Relaxed point defects in Y2Ir2Ga (Immm)

Each is one defect in a periodic cell, named by the atoms that it adds and removes. Nearby atoms may have rearranged, and its site needn't be the most stable one. Unless it was free, the lattice is the bulk crystal's, which may come from another functional.

One Ga vacancy (Ga11Ir24Y24), relaxed in r2SCAN:
59
Lattice="0 -5.7996 8.4153 0 0 16.8306 -12.3568 0 0" pbc="T T T"
Ga -10.296 0 0
Ga -6.178 0 0
Ga -2.061 0 0
Ga -8.251 -2.9 4.208
Ga -4.106 -2.9 4.208
Ga 0 -2.9 4.208
Ir -10.324 -1.391 4.208
Ir -6.178 -1.39 4.208
Ir -2.032 -1.391 4.208
Y -6.178 -2.9 6.742
Y -10.308 -2.9 6.767
Y -2.048 -2.9 6.767
Ir -8.242 -4.272 8.433
Ir -4.115 -4.272 8.433
Ir 0 -4.292 8.436
Ir -8.242 -1.528 8.433
Ir -4.115 -1.528 8.433
Ir 0 -1.507 8.436
Ga -10.296 0 8.415
Ga -6.178 0 8.415
Ga -2.061 0 8.415
Y -6.178 -2.9 10.102
Y -10.337 -2.9 10.168
Y -2.02 -2.9 10.168
Y -8.244 -5.798 10.943
Y -4.113 -5.798 10.943
Y -8.244 -0.001 10.943
Y -4.113 -0.001 10.943
Y 0 -5.786 10.959
Y 0 -0.014 10.959
Ir -10.193 -4.478 12.623
Ir -2.163 -4.478 12.623
Ir -6.178 -4.428 12.623
Ga -8.216 -2.9 12.623
Ga -4.141 -2.9 12.623
Ir -6.178 -1.372 12.623
Ir -10.193 -1.321 12.623
Ir -2.163 -1.321 12.623
Y -8.244 -5.798 14.303
Y -4.113 -5.798 14.303
Y 0 -5.786 14.286
Y -8.244 -0.001 14.303
Y -4.113 -0.001 14.303
Y 0 -0.014 14.286
Y -10.337 -2.9 15.078
Y -6.178 -2.9 15.144
Y -2.02 -2.9 15.078
Ir -8.242 -4.272 16.813
Ir -4.115 -4.272 16.813
Ir 0 -4.292 16.81
Ir -8.242 -1.528 16.813
Ir -4.115 -1.528 16.813
Ir 0 -1.507 16.81
Y -10.308 -2.9 18.479
Y -6.178 -2.9 18.504
Y -2.048 -2.9 18.479
Ir -10.324 -4.408 21.038
Ir -6.178 -4.41 21.038
Ir -2.032 -4.408 21.038
